Relaxed structures: amorphous Si74Al26 oxynitride with 37% N

A learned potential made each cell by melting and quenching, and DFT then relaxed it at 0 K.

A cell of the glass, with its volume free (Al10N22O38Si28), relaxed in r2SCAN+rVV10:
98
Lattice="10.3425 0 0 0 10.3425 0 0 0 10.3425" pbc="T T T"
O 0.327 3.134 0.237
Si 9.824 1.788 0.268
N 3.702 2.195 0.362
Si 1.472 6.917 0.465
Si 7.51 8.048 0.547
O 8.024 9.61 0.474
Si 4.398 3.681 0.552
N 1.23 8.593 0.705
O 8.304 4.345 0.811
N 0.102 6.037 0.94
N 5.979 3.355 1.118
Si 2.88 0.966 1.206
O 5.971 8.26 1.246
Si 5.181 9.775 1.322
O 3.498 4.535 1.564
N 9.894 1.079 1.787
O 2.616 6.857 1.803
O 8.026 7.235 1.935
N 3.57 9.915 1.902
Al 8.127 0.419 2.048
N 6.217 0.536 2.051
Si 9.568 6.492 2.299
Si 6.12 2.137 2.387
Al 2.233 8.633 2.404
Al 8.005 4.037 2.639
O 2.186 1.639 2.668
Si 3.528 5.701 2.72
O 7.716 2.309 2.782
O 5.058 6.193 2.812
Al 6.266 7.426 2.935
Si 0.596 1.147 3.048
O 0.075 7.618 3.151
N 9.139 5.261 3.348
O 8.605 9.596 3.313
O 0.944 9.893 3.512
O 5.436 8.786 3.604
O 5.056 2.611 3.661
Si 9.947 8.97 3.938
Al 3.525 1.666 4.131
O 2.93 8.098 4.067
N 6.912 4.412 4.234
N 2.866 5.312 4.244
O 10.32 1.917 4.319
O 7.484 7.15 4.431
Si 4.238 8.989 4.632
Si 8.097 5.533 4.664
N 3.748 0.148 5.123
Si 6.016 3.338 5.136
N 2.748 2.621 5.438
Al 2.999 6.751 5.424
O 6.539 1.886 5.529
Si 2.399 4.243 5.546
O 6.847 9.654 5.505
Si 7.852 8.378 5.572
N 9.583 8.717 5.595
O 4.607 7.652 5.793
Si 10.023 1.673 5.912
O 0.884 4.651 6.101
O 8.697 5.401 6.138
O 8.725 0.744 6.267
Si 7.105 0.662 6.396
Al 2.724 1.01 6.456
O 1.81 7.303 6.513
N 0.843 0.65 6.586
O 9.422 2.989 6.568
O 5.552 3.953 6.589
O 3.19 5.095 6.786
Si 9.833 4.504 6.915
N 7.264 7.582 6.943
Si 10.275 9.6 7.042
Si 5.578 7.595 7.201
O 9.896 6.982 7.817
N 6.633 0.54 8.008
N 3.727 0.99 8.029
O 5.32 6.192 7.951
Si 1.172 7.333 7.974
O 4.891 8.805 7.982
Si 5.565 4.617 8.078
O 8.862 9.288 8.058
Si 8.438 7.613 8.201
N 1.057 8.993 8.281
Si 5.065 0.018 8.482
O 9.774 4.605 8.506
Al 2.674 4.815 8.467
O 2.166 3.148 8.572
O 6.817 4.022 8.9
Al 8.092 0.265 9.217
Si 2.843 1.826 9.214
N 1.925 6.354 9.213
O 4.356 4.368 9.3
O 9.979 0.458 9.564
N 7.738 7.147 9.588
Si 0.973 9.723 9.807
N 8.152 1.912 10.144
O 5.14 10.165 10.088
N 1.942 0.705 10.177
Al 9.898 4.655 10.227
Si 7.291 3.33 10.299

A cell of the glass, with its volume free (Al10N22O38Si28), relaxed in r2SCAN+rVV10:
98
Lattice="10.5016 0 0 0 10.5016 0 0 0 10.5016" pbc="T T T"
N 5.355 7.088 0.045
Si 5.243 2.743 0.393
N 4.895 1.088 0.542
Si 3.922 8.124 0.65
O 3.946 3.721 0.703
Si 6.952 7.402 0.708
N 7.222 9.115 0.797
Si 2.277 3.797 0.87
N 1.459 5.332 0.898
O 0.094 1.397 1.075
O 2.394 0.369 1.217
Si 7.895 4.31 1.208
Al 5.954 10.312 1.362
N 6.387 3.431 1.669
N 7.293 6.002 1.773
N 2.822 7.594 1.828
O 4.777 9.02 1.764
Si 1.354 1.267 2.088
Si 1.478 6.531 2.12
N 1.88 2.886 2.256
N 10.28 7.228 2.31
N 9.073 4.473 2.498
Al 5.793 5.001 2.741
Si 8.909 6.214 2.693
O 6.206 0.714 2.88
Al 6.66 2.354 3.25
Al 4.263 7.97 3.256
O 4.595 6.062 3.376
O 8.877 9.797 3.431
O 0.918 0.616 3.495
N 1.768 5.556 3.491
Si 9.664 8.365 3.536
O 8.41 2.16 3.666
Si 1.781 3.848 3.691
Si 9.314 3.545 3.912
N 5.914 8.408 4.023
N 8.498 7.182 4.052
O 6.217 3.875 4.19
O 3.965 10.162 4.295
Al 5.72 10.193 4.314
N 0.352 3.305 4.546
O 0.361 8.756 4.545
Al 8.41 0.538 4.593
Al 3.23 5.771 4.576
N 3.158 3.724 4.662
O 3.225 7.791 4.846
Si 7.025 7.571 4.869
Si 0.559 10.348 4.908
O 8.541 4.383 5.088
Si 3.161 9.366 5.443
N 6.806 0.577 5.452
Si 7.011 4.567 5.511
O 6.538 6.103 5.478
N 9.801 0.543 5.841
O 1.868 10.259 5.798
Si 0.401 3.658 6.238
Si 3.174 3.676 6.314
O 0.433 5.262 6.331
O 7.331 8.462 6.299
O 3.352 5.425 6.413
O 6.769 3.906 6.95
O 3.802 9.514 6.909
O 9.638 3.018 7.007
N 1.77 3.007 7.076
O 4.392 3.003 7.129
O 9.309 7.116 7.109
Al 7 0.013 7.153
O 1.475 7.464 7.216
Si 9.63 1.407 7.305
Si 0.232 6.461 7.389
Al 2.961 6.666 7.6
Si 7.981 7.778 7.632
O 8.06 1.315 7.871
Si 5.552 3.673 8.02
O 4.498 7.545 8.05
O 6.94 6.741 8.278
Si 4.434 9.235 8.333
O 5.822 10.008 8.324
O 5.004 5.099 8.543
O 8.233 9.124 8.532
N 0.123 1.299 8.742
Si 1.619 2.263 8.674
O 0.101 5.782 8.871
Si 5.488 6.548 8.947
O 2.833 1.269 9.178
O 2.665 6.042 9.162
Al 7.785 2.401 9.4
N 6.031 2.854 9.376
Si 1.373 5.256 9.717
N 1.626 3.53 9.79
N 3.651 9.301 9.86
Si 8.51 8.926 10.194
Si 9.936 0.748 10.272
O 8.401 3.864 10.273
O 8.382 7.271 10.308
O 8.356 1.113 10.406
O 9.958 9.608 10.401
Si 3.43 0.434 10.462

A cell of the glass, with its volume free (Al10N24O39Si30), relaxed in r2SCAN+rVV10:
103
Lattice="10.6426 0 0 0 10.6426 0 0 0 10.6426" pbc="T T T"
O 5.122 2.25 0.092
N 1.462 3.848 0.166
O 2.901 0.633 0.267
Si 0.867 8.467 0.336
O 7.773 0.355 0.473
N 8.341 5.523 0.549
Si 9.119 7.039 0.747
N 10.249 9.595 0.741
O 5.638 4.764 0.982
Si 4.12 1.387 1.066
O 5.325 8.416 1.104
Al 5.233 6.683 1.271
Al 6.932 1.29 1.631
O 0.233 1.906 1.816
Al 1.534 3.067 1.817
N 5.236 0.506 1.908
O 7.379 2.979 1.942
Al 7.277 4.799 1.942
O 3.297 2.488 2.002
N 1.364 8.321 1.957
Si 5.138 9.483 2.28
N 3.683 6.447 2.384
N 9.302 7.548 2.411
Si 10.387 8.888 2.352
O 6.225 6.182 2.786
Si 2.72 7.841 2.86
O 3.703 9.166 2.966
O 7.881 0.888 3.082
Si 0.077 1.08 3.207
O 8.458 4.743 3.3
O 6.397 9.26 3.292
O 10.288 10.15 3.35
Al 8.373 2.885 3.54
O 1.678 0.952 3.63
O 1.921 3.661 3.624
Si 4.772 5.825 3.582
Al 3.609 3.026 3.698
O 0.318 5.613 3.666
Al 9.34 6.215 3.722
Si 7.18 10.449 4.035
N 4.935 4.149 4.074
N 9.931 2.118 4.264
O 2.117 7.67 4.371
Si 1.056 4.665 4.685
O 6.116 0.662 4.87
O 7.377 2.971 4.933
O 8.261 9.688 4.932
O 3.716 1.664 4.952
N 4.482 6.694 5.039
Si 2.224 0.902 5.107
Si 6.08 3.762 5.339
O 8.986 6.971 5.351
O 2.663 10.086 5.539
Si 2.878 6.974 5.615
N 2.107 5.438 5.847
Si 8.163 8.333 5.771
Si 5.107 1.205 5.942
Si 10.274 2.295 5.912
N 0.022 4.022 5.993
O 6.538 5.173 5.993
O 6.636 7.855 5.996
Si 5.724 6.552 6.157
N 1.248 1.584 6.293
O 5.395 2.712 6.459
Si 3.384 9.633 6.884
N 2.945 8.025 7.044
N 4.873 10.486 6.975
N 9.328 1.313 7.054
Si 0.948 5.038 7.087
N 8.905 8.73 7.219
Al 9.372 6.963 7.519
O 5.015 6.416 7.601
O 0.457 10.014 7.647
Si 9.49 10.258 7.553
N 0.428 6.524 7.726
Si 1.168 0.825 7.811
O 2.677 0.103 8.165
N 1.478 4.065 8.365
Al 1.773 7.56 8.405
Si 5.824 10.284 8.434
O 6.767 0.943 8.507
O 6.507 8.801 8.517
Al 8.384 1.756 8.644
N 8.025 6.227 8.575
Si 4.491 6.019 9.019
O 0.775 1.646 9.139
O 9.072 10.629 9.136
N 9.334 3.408 9.289
O 2.835 6.296 9.301
Si 7.126 7.536 9.345
Si 0.41 3.24 9.476
O 6.861 3.845 9.5
N 4.189 4.398 9.453
O 4.636 10.044 9.549
Si 2.476 4.575 9.628
Si 8.253 4.792 9.627
N 2.015 8.818 9.796
Si 3.043 10.147 9.755
O 5.632 6.743 9.981
Si 5.479 3.772 10.344
N 8.135 8.234 10.519
O 10.626 7.105 10.588
Si 8.76 9.851 10.602

A cell of the glass, with its volume free (Al10N22O38Si28), relaxed in r2SCAN+rVV10:
98
Lattice="10.5062 0 0 0 10.5062 0 0 0 10.5062" pbc="T T T"
Si 1.165 2.133 0.117
Si 9.393 6.714 0.088
O 6.291 7.887 0.12
O 8.041 5.825 0.19
Si 6.467 6.189 0.157
N 2.281 3.4 0.439
O 3.93 7.312 0.512
O 1.673 9.23 0.58
Al 8.05 9.145 1.147
O 7.32 0.24 1.169
O 0.939 1.203 1.444
Si 7.665 1.796 1.503
N 10.208 6.872 1.541
Si 4.847 2.362 1.592
O 10.314 4.011 1.608
O 5.883 5.847 1.676
O 9.778 9.654 1.681
Al 0.704 8.415 1.76
Si 2.471 3.993 2.045
Al 4.707 7.261 2.098
O 3.796 1.265 2.153
N 6.412 2.782 2.16
O 4.131 3.816 2.316
Si 0.156 5.44 2.265
Si 10.205 0.55 2.366
N 9.081 1.791 2.482
N 1.849 5.479 2.515
O 7.841 7.987 2.462
O 5.295 8.773 2.723
Al 5.788 4.475 2.85
Al 2.209 1.192 2.86
O 1.733 2.912 3.123
O 1.691 8.053 3.144
Al 10.272 3.105 3.204
N 3.976 6.585 3.637
N 0.795 0.32 3.667
Si 2.321 6.675 3.664
O 10.06 4.925 3.791
Si 8.285 8.184 3.978
O 9.779 8.738 4.166
Si 5.554 9.238 4.219
O 7.261 9.519 4.444
O 4.695 0.087 4.52
N 6.027 5.284 4.47
Si 0.116 9.88 4.932
O 10.282 2.809 5.116
Si 4.867 6.474 5.066
N 8.311 6.89 5.096
O 1.888 6.333 5.212
O 7.28 1.754 5.543
Al 9.962 4.524 5.495
Si 7.29 5.559 5.481
N 5.366 8.094 5.507
O 8.156 4.163 5.686
N 9.53 0.224 5.924
O 1.276 9.32 5.905
Al 7.619 0.053 6.024
O 3.891 2.096 5.969
Si 4.543 0.6 6.081
O 2.107 4.065 6.27
Si 10.202 1.702 6.389
Si 2.575 5.636 6.533
N 4.281 5.792 6.594
Si 7.619 2.837 6.65
Si 8.286 7.366 6.803
N 5.891 0.029 6.888
N 1.348 1.459 6.904
Si 2.638 2.657 6.866
O 3.417 10.266 6.902
O 10.204 5.183 7.012
N 7.014 6.145 7.065
Si 5.833 8.835 7.092
Si 1.835 10.267 7.091
N 7.587 8.856 7.234
N 9.045 2.395 7.524
N 9.76 7.689 7.603
O 6.502 3.206 7.728
O 1.853 6.321 7.82
Si 5.488 6.124 7.896
Si 0.221 6.354 7.978
O 3.302 3.115 8.29
N 5.111 7.793 8.296
O 1.554 9.554 8.525
Al 8.959 9.086 8.551
O 8.987 0.214 9.147
Si 8.985 1.824 9.148
Al 6.21 3.413 9.428
N 5.743 5.286 9.413
O 10.4 6.041 9.538
N 2.342 1.178 9.827
O 10.32 2.387 9.849
Si 3.36 2.553 9.807
Si 4.735 8.197 9.919
O 4.012 9.641 9.851
Si 2.402 9.985 9.885
O 7.762 2.441 10.195
O 8.849 8.267 10.201
N 4.919 2.506 10.401

A cell of the glass, with its volume free (Al10N22O38Si28), relaxed in r2SCAN+rVV10:
98
Lattice="10.6157 0 0 0 10.6157 0 0 0 10.6157" pbc="T T T"
N 4.231 6.765 0.04
O 3.085 9.086 0.042
Si 4.554 8.396 0.274
O 4.677 0.713 0.452
Si 0.252 6.266 0.688
Si 1.637 9.357 0.665
N 8.36 3.485 0.843
N 0.658 7.96 1.055
O 0.252 1.953 1.242
Al 6.678 4.542 1.492
N 7.072 0.084 1.567
N 5.189 8.791 1.827
Si 5.371 10.572 1.76
Al 9.725 3.639 2.137
N 10.605 5.279 2.071
O 6.481 6.242 2.166
N 1.489 10.041 2.231
O 5.917 3.314 2.448
Si 0.15 8.866 2.437
N 9.692 10.258 2.448
Si 0.473 0.818 2.535
Si 6.083 7.67 2.787
Si 8.054 10.273 2.853
O 4.496 0.551 2.987
O 7.688 8.545 3.151
Si 0.506 6.074 3.503
N 10.314 7.658 3.532
N 0.899 1.97 3.644
O 3.718 4.187 3.626
O 8.851 3.646 3.66
O 2.071 6.289 3.667
Si 5.18 3.577 3.838
O 7.696 0.495 4.124
Si 8.784 7.715 4.235
N 5.59 7.471 4.426
N 8.134 6.212 4.545
Si 4.284 0.818 4.56
O 6.03 4.662 4.687
Al 3.098 5.376 4.717
Si 9.016 4.738 4.839
O 10.576 5.243 4.821
Si 1.231 1.157 5.031
N 5.178 2.238 5
Si 6.499 6.137 5.041
N 10.521 0.116 5.304
O 5.428 10.461 5.321
N 2.823 0.66 5.403
Al 6.795 1.126 5.409
O 8.839 8.687 5.527
Al 5.308 8.745 5.78
Si 10.229 9.276 6.137
O 3.628 4.323 6.221
O 2.87 6.451 6.167
O 0.76 8.193 6.205
O 8.496 4.242 6.285
Si 9.723 1.002 6.59
N 8.158 1.633 6.567
O 0.516 2.097 6.621
O 6.412 6.194 6.648
O 3.764 8.934 6.564
Al 4.521 2.917 6.757
Al 2.313 8.002 6.968
O 6.536 8.769 6.999
Al 3.306 0.012 7.166
Si 7.745 3.163 7.268
O 6.121 3.17 7.357
Si 2.94 5.325 7.422
O 2.968 2.169 7.579
N 9.909 10.255 7.648
O 1.538 4.426 7.675
Si 6.915 7.37 7.65
Si 1.493 2.825 7.817
O 1.974 9.738 7.931
O 8.479 7.218 8.029
O 4.675 0.541 8.187
O 2.364 6.914 8.404
Si 0.517 9.698 8.671
N 8.393 3.387 8.813
N 3.902 5.059 8.844
O 6.056 7.005 8.936
O 0.128 8.162 8.959
O 0.749 2.36 9.203
Si 9.265 7.623 9.399
Si 5.325 0.318 9.614
Si 5.295 5.766 9.65
O 6.864 1.071 9.714
Si 2.891 6.171 9.782
O 5.551 9.325 9.882
Al 8.276 4.844 9.999
Si 8.015 2.408 10.118
O 8.494 8.84 10.147
O 9.138 1.123 10.21
N 0.819 10.44 10.182
Si 0.183 1.357 10.335
N 6.45 4.823 10.341
N 9.476 6.204 10.293
O 1.608 5.674 10.583
Al 7.92 10.361 10.589

A cell of the glass, with its volume free (Al10N22O38Si28), relaxed in r2SCAN+rVV10:
98
Lattice="10.399 0 0 0 10.399 0 0 0 10.399" pbc="T T T"
Si 3.565 0.83 0.102
O 5.148 1.226 0.114
O 3.382 3.681 0.205
O 7.963 6.398 0.362
Si 7.72 8.11 0.42
Si 4.921 4.1 0.485
N 6.036 8.433 0.626
N 5.096 5.799 0.746
O 3.548 9.556 0.714
O 2.371 1.455 0.956
O 0.825 4.045 1.081
N 10.061 0.037 1.245
O 0.137 6.638 1.194
Si 8.85 1.347 1.287
Si 9.024 6.317 1.613
Si 5.749 1.498 1.653
Si 4.845 9.127 1.742
N 5.308 3.13 1.889
Al 1.042 1.206 1.997
N 8.604 8.09 2.029
N 7.403 1.151 2.167
O 9.926 2.351 2.186
Si 10.323 4.042 2.448
O 4.262 7.772 2.429
N 4.851 0.301 2.478
Si 4.955 6.274 2.453
Si 9.892 9.258 2.548
N 8.906 5.005 2.665
O 0.944 8.71 2.954
N 6.517 6.51 3.159
N 4.025 5.105 3.338
Si 7.46 7.861 3.331
Si 4.84 3.585 3.528
O 6.721 9.299 3.467
O 1.762 0.938 3.567
Si 7.566 0.323 3.706
O 9.145 10.218 3.685
Al 3.592 0.617 3.797
N 0.923 4.223 3.781
Al 7.478 5.189 4.144
N 6.315 3.789 4.317
Al 2.431 5.292 4.261
O 8.647 7.615 4.435
Si 1.895 8.53 4.407
N 4.018 2.355 4.479
N 3.447 9.321 4.516
O 2.018 6.933 4.587
Al 1.051 0.653 5.234
N 7.173 1.114 5.173
Si 0.711 3.601 5.322
O 0.863 9.363 5.377
O 0.149 2.111 5.466
Si 6.998 2.804 5.463
O 8.354 3.815 5.595
Al 4.906 8.911 5.616
O 7.147 6.253 5.793
N 2.292 4.009 5.949
Si 3.317 2.636 6.014
Si 8.026 7.707 5.951
N 6.834 8.884 6.055
O 2.493 1.134 6.337
O 4.641 7.356 6.516
Si 6.697 0.09 6.615
O 10.393 4.597 6.556
N 4.99 0.05 6.741
O 6.515 2.874 7.03
Si 8.886 4.151 7.147
O 9.092 7.599 7.084
Al 6.007 6.294 7.152
O 2.77 8.988 7.217
Si 3.445 0.114 7.364
O 4.969 4.962 7.376
O 2.268 6.409 7.436
O 4.044 2.608 7.495
Al 1.512 4.904 7.525
Si 3.371 7.502 7.557
O 7.607 0.574 7.877
O 9.105 2.775 7.91
Si 5.329 3.521 7.937
O 8.137 5.255 7.994
Si 8.825 1.367 8.618
Al 8.785 6.861 8.65
O 10.175 0.516 8.7
O 6.373 6.926 8.768
O 1.491 3.844 8.875
N 3.08 0.215 9.016
O 10.396 6.198 9.021
N 3.934 7.76 9.172
O 5.7 3.617 9.511
N 8.725 8.556 9.621
Si 2.854 8.987 9.653
Al 10.195 9.578 9.795
N 1.285 8.507 9.911
Si 5.312 7.129 10
O 8.425 1.758 10.194
Si 0.91 6.873 10.163
Si 1.944 4.332 10.328
O 2.218 5.938 10.356
